Relaxed structures from a DFT study of these cases:
- a Ga vacancy with added 2 H near the interface of amorphous HfO2 on amorphous InGa3Zn2O8
- a Ga vacancy near the interface of amorphous HfO2 on amorphous InGa3Zn2O8

They can include metastable forms and reference structures, such as a clean host or a free molecule. Learned potentials proposed many of the starting structures, and made any amorphous part.

A periodic cell (Ga29H2Hf40In10O160Zn20, charge -1), relaxed in r2SCAN:
261
Lattice="11 0 0 0 11 0 0 0 25.96" pbc="T T T"
O 6.292 8.398 0.014
Ga 0.848 4.842 0.192
O 0.613 1.322 0.368
Ga 1.801 9.345 0.539
O 4.419 5.829 0.633
O 4.309 0.01 0.66
O 0.532 8.03 0.805
O 3.454 8.49 0.882
Zn 4.81 1.916 1.018
O 10.258 5.824 0.953
In 9.719 2.42 1.08
O 7.689 9.971 1.328
Zn 7.278 0.828 1.742
O 1.82 5.483 1.673
O 7.116 5.771 1.781
Zn 7.048 7.934 1.789
In 9.772 9.812 1.817
O 1.02 10.351 1.922
Ga 1.395 1.279 2.122
Ga 4.496 9.76 2.076
O 3.157 2.013 2.163
O 6.308 2.497 2.207
Ga 0.523 6.756 2.268
O 8.991 7.766 2.289
O 0.585 3.015 2.369
In 3.498 6.732 2.388
O 9.341 0.865 2.498
Ga 8.895 5.61 2.511
O 8.936 3.717 2.566
Zn 2.603 3.818 2.675
Zn 5.967 4.394 2.677
O 5.226 8.053 2.843
O 5.745 10.997 3.02
O 1.742 7.834 3.121
O 4.206 4.879 3.357
O 3.324 10.147 3.45
O 10.589 5.8 3.554
Zn 4.047 0.98 3.683
Zn 7.807 2.684 3.747
Ga 1.506 9.63 3.71
Ga 0.117 4.047 3.869
O 10.305 9.609 3.943
O 1.179 0.741 4.054
O 8.177 6.056 4.261
In 10.107 0.732 4.541
O 1.86 4.238 4.536
In 9.049 7.941 4.471
Ga 6.726 10.638 4.508
Ga 5.437 7.863 4.701
O 7.097 8.873 4.676
O 6.511 3.712 4.774
O 8.015 0.98 4.942
O 3.484 6.894 4.854
O 10.181 2.937 5.01
Ga 3.398 5.052 5.132
O 3.697 1.953 5.239
Ga 7.24 5.199 5.543
O 1.608 9.294 5.566
O 5.933 6.453 5.734
O 5.904 0.218 6.039
In 1.924 1.212 6.008
Zn 5.094 2.939 6.052
Ga 2.765 8.019 6.106
O 4.573 8.693 6.306
O 9.696 7.897 6.427
O 10.84 0.264 6.549
Zn 0.03 9.246 6.711
Ga 7.486 1.107 6.84
Ga 10.421 3.374 6.802
O 4.07 4.534 6.766
O 10.627 5.143 7.141
Ga 4.752 10.352 7.143
O 8.031 5.106 7.204
O 1.037 2.603 7.291
O 6.329 2.421 7.433
Zn 5.669 7.261 7.416
O 3.041 10.991 7.387
O 9.086 2.22 7.5
Ga 9.204 6.543 7.598
O 2.035 7.451 7.685
O 8.34 10.67 7.755
Ga 9.94 0.578 8.211
Zn 0.867 5.908 8.33
O 7.423 7.547 8.288
O 5.793 10.224 8.629
In 7.745 3.626 8.741
Ga 4.228 4.702 8.68
O 0.378 9.777 8.666
Ga 7.5 9.346 8.835
O 4.558 6.7 8.875
Ga 2.178 10.319 8.889
Zn 1.78 2.635 8.981
Zn 5.415 1.734 9.115
O 3.765 2.919 9.096
O 10.258 6.887 9.103
O 6.008 4.655 9.391
Ga 2.868 7.406 9.404
O 2.405 5.476 9.535
O 3.456 9.187 9.57
O 7.224 1.903 9.771
O 1.928 0.758 9.946
O 9.548 3.798 9.912
Ga 10.721 8.505 9.944
O 9.918 0.927 10.045
H 9.847 4.717 9.974
In 6.405 6.601 10.146
O 8.967 9.188 10.147
O 6.511 8.79 10.524
O 4.8 0.742 10.631
O 1.385 7.819 10.595
Ga 4.927 9.918 10.558
O 1.375 3.109 10.791
Ga 8.305 1.225 10.983
Zn 0.479 0.329 11.102
H 8.955 6.13 11.081
In 3.306 2.03 11.196
O 8.057 5.792 11.2
Ga 1.925 4.906 11.321
O 3.569 4.063 11.742
O 0.114 5.202 11.741
Ga 7.955 9.169 11.702
In 10.517 3.128 11.895
O 5.212 6.629 11.864
O 0.058 9.556 11.861
O 7.684 10.94 12.21
O 4.669 9.438 12.326
O 8.483 2.37 12.416
Zn 7.971 4.334 12.496
Ga 4.831 5.026 12.546
Ga 1.157 8.058 12.476
O 0.078 1.251 12.796
O 2.163 6.366 12.823
O 2.952 0.984 12.952
Zn 5.771 8.051 13.117
O 7.732 8.131 13.135
O 6.245 4.072 13.188
Zn 10.366 10.42 13.437
O 10.669 7.422 13.455
O 1.15 3.583 13.602
Zn 3.554 10.221 13.572
O 9.482 4.438 13.754
Hf 0.269 5.492 13.806
O 2.168 8.688 14.003
Hf 7.424 0.939 14.11
Hf 1.628 1.79 14.188
O 4.249 5.284 14.365
Zn 9.03 7.574 14.489
Hf 3.187 6.98 14.665
O 8.9 10.748 14.698
O 5.764 2.046 14.84
O 4.983 7.979 14.9
O 0.486 10.746 15.017
Hf 5.546 4.017 15.175
O 8.566 2.22 15.311
O 1.66 5.77 15.339
O 6.169 10.649 15.251
O 3.167 2.53 15.529
O 3.25 10.668 15.461
O 10.055 5.993 15.645
O 7.179 5.084 15.693
Hf 9.042 4.213 15.823
O 0.592 1.99 15.944
O 8.004 8.024 16.047
Hf 9.952 0.86 16.122
Hf 1.588 9.482 16.139
Hf 4.614 0.955 16.175
Hf 6.173 8.884 16.387
O 2.768 7.76 16.577
O 0.014 8.144 16.711
O 10.934 4.089 16.985
Hf 0.649 6.211 17.036
Hf 1.88 3.002 17.184
O 5.325 4.007 17.178
O 10.056 10.403 17.513
O 5.501 7.222 17.558
O 5.982 1.233 17.654
O 8.417 4.282 17.744
Hf 9.126 8.504 17.73
O 4.891 9.781 17.816
O 9.526 1.841 17.9
O 3.5 1.853 17.917
Hf 6.794 5.61 17.871
O 7.45 9.662 17.943
O 2.103 10.193 17.867
O 2.158 4.867 17.993
Hf 3.698 8.104 18.425
O 8.228 6.857 18.647
O 1.058 1.886 18.672
Hf 5.269 2.829 18.879
Hf 10.08 3.655 18.885
O 10.742 5.774 18.873
O 1.673 7.553 18.974
Hf 6.415 10.953 19.241
Hf 10.06 0.436 19.278
Hf 2.658 0.527 19.351
O 6.107 4.741 19.527
O 10.128 8.448 19.534
O 3.854 6.465 19.666
O 6.926 2.087 19.839
Hf 1.782 5.659 19.899
O 4.627 0.946 20.011
O 3.265 9.447 20.069
O 8.356 10.812 20.132
O 0.767 10.795 20.179
O 0.711 3.962 20.345
O 8.868 4.535 20.26
Hf 9.457 6.51 20.432
O 9.847 2.103 20.477
O 4.149 3.459 20.464
Hf 0.956 8.783 20.502
O 6.132 9.754 20.947
O 2.351 1.619 21.171
Hf 4.724 5.343 21.227
O 0.398 6.81 21.241
Hf 7.61 3.294 21.294
O 8.042 7.687 21.307
Hf 0.551 2.342 21.531
O 2.642 5.611 21.73
Hf 8.102 9.624 21.819
Hf 4.352 9.068 21.869
O 10.258 9.484 21.926
Hf 4.19 2.041 22.045
O 6.631 4.916 22.032
O 5.285 7.203 22.035
O 2.264 8.455 22.136
O 6.21 2.166 22.514
O 9.146 5.737 22.468
O 4.211 10.987 22.525
O 4.225 4.007 22.935
O 8.674 2.853 22.961
Hf 7.252 6.674 22.97
O 0.45 3.5 23.14
Hf 1.605 6.769 23.069
O 0.413 0.948 23.223
O 7.239 8.695 23.518
O 8.669 10.767 23.491
Hf 10.655 10.161 23.739
Hf 9.614 4.415 23.917
O 3.153 1.728 24.03
O 0.285 8.199 23.954
O 4.267 8.959 23.996
O 3.1 6.393 24.34
Hf 7.091 2.203 24.412
O 0.303 5.798 24.526
O 5.81 5.97 24.468
Hf 3.913 10.878 24.57
O 6.063 0.315 24.668
Hf 1.247 2.188 24.66
Hf 4.126 4.511 24.842
O 8.474 6.474 24.763
O 1.905 10.291 24.942
O 8.023 3.896 25.13
Hf 7.494 9.983 25.167
Hf 4.64 7.472 25.323
O 5.415 3.014 25.418
Hf 10.163 7.355 25.405
O 10.659 3.492 25.528
O 2.312 3.827 25.475
O 9.596 9.414 25.515
O 8.212 1.24 25.864
Zn 7.108 5.41 25.881

A periodic cell (Ga29H2Hf40In10O160Zn20, charge -1), relaxed in r2SCAN:
261
Lattice="11 0 0 0 11 0 0 0 25.96" pbc="T T T"
O 6.303 8.377 -0.002
Ga 0.87 4.848 0.201
O 0.638 1.353 0.369
Ga 1.824 9.339 0.542
O 4.301 0.021 0.648
O 4.512 5.754 0.75
O 0.627 7.966 0.74
O 3.48 8.476 0.927
Zn 4.759 1.925 0.982
O 10.265 5.813 0.959
In 9.719 2.472 1.096
O 7.668 9.984 1.315
Zn 7.26 0.891 1.701
O 1.838 5.505 1.695
O 7.179 5.884 1.701
Zn 7.107 7.98 1.77
In 9.761 9.873 1.813
O 0.995 10.361 1.88
Ga 1.391 1.325 2.115
O 6.198 2.658 2.147
Zn 5.687 4.619 2.124
Ga 4.51 9.803 2.081
O 3.147 2.066 2.168
Ga 0.503 6.771 2.253
O 9.087 7.807 2.266
O 0.543 3.054 2.382
O 9.31 0.896 2.471
Ga 8.888 5.606 2.523
In 3.456 6.806 2.533
O 8.87 3.731 2.575
Zn 2.639 3.873 2.714
O 5.243 8.114 2.883
O 5.771 0.085 2.99
O 1.681 7.887 3.132
O 4.218 4.969 3.419
O 3.3 10.212 3.4
O 10.582 5.814 3.573
Zn 4.036 1.034 3.689
Zn 7.528 2.885 3.659
Ga 1.459 9.696 3.679
Ga 0.164 4.075 3.918
O 10.318 9.677 3.939
O 1.151 0.801 4.005
O 8.129 6.121 4.245
In 9.165 7.943 4.441
In 10.093 0.86 4.51
Ga 6.811 10.738 4.451
O 1.902 4.207 4.564
O 7.246 8.976 4.626
Ga 5.64 7.992 4.693
O 8.043 1.092 4.92
O 3.245 6.875 5.001
O 10.241 3.055 5.132
O 6.555 3.638 5.083
Ga 3.398 5.071 5.231
O 3.696 1.849 5.33
Ga 7.207 5.255 5.549
O 1.633 9.478 5.54
O 5.84 6.474 5.657
O 5.963 0.286 5.973
In 1.901 1.053 6.017
Ga 2.777 8.188 6.139
Zn 5.061 2.878 6.174
O 4.634 8.791 6.182
O 9.899 7.771 6.366
O 10.762 0.284 6.501
Zn 0.049 9.281 6.714
Ga 7.538 1.163 6.8
O 4.076 4.483 6.841
Ga 10.539 3.375 6.933
Ga 4.78 10.449 7.055
O 8.065 5.22 7.207
O 1.097 2.484 7.322
Zn 5.532 7.284 7.352
O 3.059 10.936 7.426
O 9.121 2.298 7.622
O 6.352 2.357 7.568
Ga 9.441 6.452 7.563
O 10.663 4.983 7.806
O 8.322 10.761 7.798
O 2.117 8.123 7.851
O 7.195 7.736 8.213
Ga 9.984 0.556 8.254
O 5.731 10.47 8.6
In 7.698 3.644 8.668
O 0.251 9.94 8.677
Ga 4.175 4.63 8.768
O 4.448 6.616 8.789
Ga 7.356 9.464 8.849
Ga 2.219 10.059 8.849
Zn 1.883 2.46 8.989
O 3.843 2.803 9.14
Zn 5.502 1.488 9.189
O 10.027 7.12 9.189
O 6.007 4.648 9.518
Ga 2.78 7.325 9.453
Zn 0.303 5.663 9.622
O 2.383 5.443 9.712
O 2.054 0.58 9.927
O 3.447 9.082 9.867
In 6.28 6.702 10.05
Ga 10.615 8.743 10.006
O 9.956 1.081 10.09
O 7.235 1.996 10.066
H 8.837 6.933 10.247
O 8.853 9.469 10.172
O 6.379 8.869 10.515
O 8.746 4.156 10.571
O 1.196 7.768 10.556
O 1.323 2.95 10.781
H 8.745 5.103 10.843
Ga 4.831 9.881 10.827
O 4.957 0.702 10.889
Ga 8.339 0.829 11.015
O 8.179 6.835 10.982
Zn 0.581 0.469 11.122
In 3.344 1.899 11.2
Ga 1.986 4.639 11.531
Zn 7.139 3.291 11.579
O 0.124 5.145 11.556
O 3.7 3.928 11.715
Ga 7.898 8.791 11.684
O 5.162 6.674 11.833
O 0.09 9.627 11.844
In 10.273 3.133 11.929
O 7.671 10.642 12.274
O 8.368 2.025 12.512
Ga 4.838 5.06 12.5
Ga 1.125 8.04 12.451
O 4.632 9.39 12.561
O 0.02 1.32 12.818
O 2.164 6.351 12.813
O 2.827 0.884 12.957
O 6.315 4.112 13.015
Zn 5.73 7.979 13.242
O 1.441 3.733 13.339
O 7.637 8.097 13.333
O 10.615 7.376 13.361
Zn 10.384 10.442 13.443
Zn 3.447 10.188 13.705
O 9.791 4.132 13.782
Hf 0.277 5.503 13.766
Hf 7.425 0.787 14.085
Hf 1.601 1.943 14.086
O 2.095 8.62 14.061
O 4.323 5.248 14.339
Zn 8.967 7.424 14.53
O 5.744 2.006 14.711
Hf 3.171 6.913 14.684
O 8.935 10.662 14.739
Hf 5.72 3.998 15.044
O 4.926 7.909 15.008
O 0.521 10.752 15.056
O 8.499 2.13 15.334
O 1.65 5.664 15.319
O 6.13 10.595 15.301
O 3.082 2.445 15.504
O 7.315 5.053 15.584
O 10.073 5.945 15.554
O 3.294 10.566 15.593
O 0.463 2.145 15.766
Hf 9.13 4.096 15.758
Hf 9.96 0.838 16.1
Hf 4.619 0.969 16.12
O 7.963 7.896 16.142
Hf 1.558 9.441 16.163
Hf 6.17 8.844 16.436
O 2.687 7.648 16.603
O 10.982 8.086 16.703
O 5.413 3.932 17.041
O 10.953 4.102 17.016
Hf 0.676 6.18 17.031
Hf 1.848 2.973 17.142
O 10.122 10.373 17.504
O 5.957 1.193 17.626
O 5.484 7.166 17.572
O 8.45 4.26 17.691
Hf 9.137 8.485 17.738
Hf 6.848 5.604 17.797
O 9.526 1.816 17.886
O 3.501 1.857 17.899
O 4.943 9.696 17.949
O 7.492 9.681 17.923
O 2.138 10.067 17.92
O 2.177 4.822 17.991
Hf 3.68 8.069 18.43
O 1.05 1.78 18.565
O 8.242 6.832 18.669
Hf 5.28 2.828 18.808
Hf 10.055 3.637 18.87
O 10.756 5.759 18.881
O 1.66 7.516 19
Hf 6.404 10.921 19.227
Hf 10.068 0.407 19.258
Hf 2.667 0.49 19.321
O 6.084 4.753 19.426
O 10.136 8.435 19.546
O 3.834 6.435 19.666
O 6.919 2.085 19.802
Hf 1.778 5.621 19.903
O 4.625 0.923 20.002
O 3.257 9.406 20.107
O 8.357 10.801 20.128
O 8.853 4.516 20.238
O 0.774 10.785 20.184
O 0.723 3.903 20.31
O 4.179 3.437 20.428
Hf 9.465 6.492 20.425
O 9.85 2.08 20.462
Hf 0.972 8.767 20.513
O 6.14 9.742 20.955
O 2.353 1.608 21.134
Hf 4.736 5.316 21.174
Hf 7.622 3.255 21.276
O 0.405 6.785 21.261
O 8.056 7.681 21.306
Hf 0.548 2.304 21.525
O 2.65 5.587 21.739
Hf 8.11 9.621 21.811
Hf 4.365 9.038 21.872
O 10.265 9.485 21.927
Hf 4.203 2.004 21.995
O 6.636 4.894 21.98
O 5.295 7.173 22.012
O 2.274 8.435 22.167
O 9.138 5.703 22.442
O 6.221 2.138 22.495
O 4.212 10.959 22.52
O 8.69 2.823 22.948
O 4.235 3.972 22.898
Hf 7.244 6.665 22.934
O 0.46 3.489 23.121
Hf 1.62 6.751 23.074
O 0.427 0.937 23.229
O 7.229 8.688 23.5
O 8.674 10.759 23.499
Hf 10.664 10.151 23.739
Hf 9.638 4.403 23.887
O 0.28 8.187 23.939
O 3.161 1.716 24.016
O 4.291 8.921 24.024
Hf 7.101 2.197 24.393
O 3.107 6.367 24.4
O 0.31 5.787 24.521
O 5.794 5.957 24.465
Hf 3.917 10.861 24.554
O 6.073 0.304 24.664
Hf 1.261 2.196 24.653
O 8.495 6.51 24.713
Hf 4.142 4.487 24.78
O 1.924 10.273 24.939
O 8.026 3.911 25.085
Hf 7.493 9.963 25.147
O 5.42 3.003 25.384
Hf 4.635 7.449 25.376
Hf 10.184 7.359 25.406
O 10.669 3.502 25.522
O 2.33 3.832 25.469
O 9.611 9.415 25.527
Zn 7.187 5.47 25.812
O 8.2 1.278 25.883

A periodic cell (Ga29H2Hf40In10O160Zn20, net moment 1 μB), relaxed in r2SCAN:
261
Lattice="11 0 0 0 11 0 0 0 25.96" pbc="T T T"
Ga 0.856 4.84 0.192
O 0.616 1.326 0.376
Ga 1.805 9.346 0.547
O 4.504 5.734 0.725
O 4.287 10.98 0.664
O 0.54 8.03 0.804
O 10.258 5.822 0.946
O 3.446 8.451 0.908
Zn 4.761 1.882 0.992
In 9.722 2.436 1.092
O 7.675 9.963 1.32
Zn 7.268 0.848 1.725
O 1.822 5.501 1.676
O 7.168 5.853 1.699
Zn 7.071 7.961 1.78
In 9.768 9.815 1.821
O 1.021 10.353 1.924
Ga 1.382 1.287 2.129
Zn 5.712 4.564 2.093
Ga 4.497 9.764 2.098
O 3.141 2.018 2.174
O 6.207 2.607 2.152
Ga 0.489 6.76 2.267
O 9.024 7.779 2.315
O 0.572 3.03 2.382
In 3.454 6.765 2.45
O 9.323 0.856 2.468
Ga 8.877 5.587 2.526
O 8.867 3.704 2.555
Zn 2.618 3.835 2.687
O 5.228 8.066 2.849
O 5.75 0.048 3.006
O 1.687 7.839 3.16
O 4.232 4.901 3.366
O 3.319 10.146 3.467
Zn 7.55 2.826 3.647
O 10.567 5.78 3.555
Zn 4.02 0.991 3.699
Ga 1.474 9.649 3.722
Ga 0.156 4.059 3.902
O 10.296 9.632 3.964
O 1.154 0.742 4.051
O 8.137 6.042 4.267
In 10.063 0.78 4.507
O 1.897 4.273 4.544
In 9.042 7.939 4.473
Ga 6.725 10.649 4.498
Ga 5.447 7.859 4.705
O 7.087 8.881 4.687
O 7.993 0.99 4.923
O 3.485 6.919 4.859
O 10.248 2.936 5.036
O 6.589 3.552 5.106
Ga 3.448 5.068 5.146
O 3.652 1.93 5.275
Ga 7.227 5.179 5.571
O 1.613 9.335 5.589
O 5.894 6.42 5.729
O 5.881 0.244 6.022
In 1.87 1.183 6.018
Zn 5.029 2.892 6.136
Ga 2.765 8.046 6.111
O 4.582 8.704 6.333
O 9.692 7.904 6.428
O 10.793 0.278 6.544
Zn 0.007 9.272 6.698
Ga 7.465 1.16 6.786
Ga 10.421 3.382 6.819
O 4.037 4.517 6.81
O 10.624 5.15 7.148
Ga 4.739 10.381 7.135
O 1.008 2.567 7.344
O 8.007 5.16 7.258
O 3.029 0.005 7.408
Zn 5.662 7.25 7.404
O 9.034 2.263 7.498
O 6.255 2.366 7.559
Ga 9.216 6.558 7.606
O 2.052 7.454 7.691
O 8.294 10.722 7.756
Ga 9.903 0.615 8.188
Zn 0.88 5.917 8.321
O 7.39 7.604 8.278
Ga 4.223 4.684 8.713
O 0.389 9.773 8.666
O 5.76 10.373 8.666
In 7.74 3.661 8.766
Ga 7.486 9.393 8.829
O 4.567 6.706 8.883
Ga 2.175 10.306 8.896
Zn 1.796 2.581 9.004
O 3.807 2.843 9.138
O 10.265 6.891 9.113
Zn 5.453 1.668 9.178
O 5.99 4.656 9.426
Ga 2.884 7.404 9.403
O 2.43 5.446 9.52
O 3.474 9.193 9.585
O 7.202 1.958 9.863
O 9.552 3.775 9.927
Ga 10.728 8.511 9.943
O 1.974 0.73 9.994
O 9.916 0.93 10.025
H 9.858 4.692 9.991
In 6.402 6.626 10.132
O 8.965 9.201 10.125
O 6.507 8.826 10.504
Ga 4.934 9.928 10.547
O 1.406 7.805 10.588
O 4.875 0.777 10.749
O 1.399 3.103 10.799
Ga 8.336 1.213 11.004
H 8.949 6.149 11.04
Zn 0.474 0.312 11.086
O 8.059 5.788 11.151
In 3.302 2.047 11.252
Ga 1.936 4.915 11.317
O 3.591 4.089 11.73
O 0.129 5.197 11.734
Ga 7.974 9.166 11.686
O 0.047 9.533 11.839
In 10.536 3.125 11.922
O 5.206 6.678 11.857
O 7.704 10.93 12.212
O 4.713 9.502 12.34
O 8.499 2.371 12.421
Zn 7.989 4.343 12.474
Ga 4.846 5.062 12.539
Ga 1.163 8.045 12.468
O 0.084 1.227 12.779
O 2.171 6.357 12.824
O 2.968 0.969 12.977
Zn 5.792 8.069 13.122
O 7.746 8.116 13.109
O 6.261 4.103 13.164
Zn 10.373 10.4 13.435
O 10.679 7.415 13.454
O 1.141 3.557 13.601
Zn 3.55 10.205 13.604
O 9.492 4.435 13.741
Hf 0.282 5.487 13.81
O 2.182 8.686 13.983
Hf 7.423 0.927 14.117
Hf 1.617 1.76 14.205
O 4.27 5.296 14.361
Zn 9.037 7.563 14.487
Hf 3.192 6.978 14.669
O 8.908 10.735 14.697
O 5.763 2.055 14.817
O 4.984 8.001 14.881
O 0.504 10.75 15.004
Hf 5.58 4.029 15.158
O 6.169 10.651 15.247
O 8.563 2.209 15.31
O 1.673 5.758 15.34
O 3.145 2.512 15.526
O 3.256 10.655 15.484
O 10.071 5.979 15.636
O 7.206 5.089 15.68
Hf 9.059 4.199 15.821
O 0.577 1.987 15.95
O 8.01 8.018 16.039
Hf 9.949 0.848 16.125
Hf 4.612 0.972 16.164
Hf 1.581 9.477 16.157
Hf 6.181 8.884 16.395
O 2.773 7.762 16.572
O 0.019 8.127 16.706
O 10.942 4.084 16.988
Hf 0.659 6.195 17.042
Hf 1.879 2.992 17.189
O 5.34 3.991 17.154
O 5.506 7.209 17.534
O 10.09 10.389 17.507
O 5.978 1.223 17.642
O 8.425 4.271 17.733
Hf 9.137 8.494 17.726
O 4.911 9.76 17.841
O 3.504 1.845 17.915
O 9.524 1.826 17.899
Hf 6.807 5.605 17.861
O 7.471 9.667 17.925
O 2.107 10.174 17.88
O 2.164 4.856 17.996
Hf 3.703 8.092 18.428
O 8.236 6.851 18.64
O 1.06 1.871 18.674
Hf 5.277 2.824 18.867
Hf 10.083 3.642 18.887
O 10.751 5.762 18.878
O 1.678 7.538 18.975
Hf 6.418 10.942 19.233
Hf 10.067 0.422 19.277
Hf 2.665 0.516 19.354
O 6.104 4.739 19.508
O 10.139 8.438 19.531
O 3.86 6.452 19.659
O 6.93 2.08 19.828
Hf 1.788 5.645 19.908
O 4.634 0.935 20.012
O 3.271 9.432 20.073
O 8.359 10.803 20.125
O 8.866 4.525 20.248
O 0.773 10.786 20.187
O 0.718 3.948 20.349
Hf 9.468 6.498 20.431
O 9.852 2.091 20.472
O 4.153 3.444 20.453
Hf 0.965 8.773 20.505
O 6.135 9.74 20.931
O 2.361 1.6 21.172
Hf 4.738 5.324 21.207
Hf 7.624 3.273 21.29
O 0.409 6.8 21.25
O 8.052 7.68 21.301
Hf 0.559 2.319 21.528
O 2.659 5.609 21.738
Hf 8.103 9.621 21.814
Hf 4.364 9.047 21.867
O 10.257 9.475 21.927
Hf 4.204 2.015 22.032
O 6.638 4.899 22.021
O 5.294 7.184 22.017
O 2.281 8.442 22.139
O 6.222 2.147 22.508
O 9.148 5.715 22.453
O 4.223 10.961 22.527
O 8.697 2.822 22.946
O 4.232 3.981 22.917
Hf 7.246 6.673 22.944
O 0.47 3.484 23.135
Hf 1.626 6.763 23.077
O 0.419 0.938 23.227
O 7.209 8.701 23.492
O 8.665 10.763 23.492
Hf 10.655 10.155 23.739
Hf 9.645 4.391 23.882
O 3.166 1.712 24.031
O 0.31 8.2 23.953
O 4.274 8.919 24.012
Hf 7.099 2.199 24.407
O 3.096 6.362 24.4
O 0.311 5.789 24.514
O 5.792 5.963 24.464
Hf 3.917 10.855 24.563
O 6.061 0.307 24.68
Hf 1.257 2.175 24.666
O 8.483 6.543 24.72
Hf 4.133 4.48 24.808
O 1.915 10.286 24.948
O 8.026 3.918 25.076
Hf 7.489 9.963 25.154
O 5.417 2.998 25.409
Hf 10.185 7.355 25.395
Hf 4.634 7.453 25.354
O 10.664 3.49 25.525
O 2.321 3.817 25.48
O 9.597 9.411 25.512
Zn 7.19 5.476 25.805
O 8.196 1.265 25.884
O 6.289 8.383 25.957
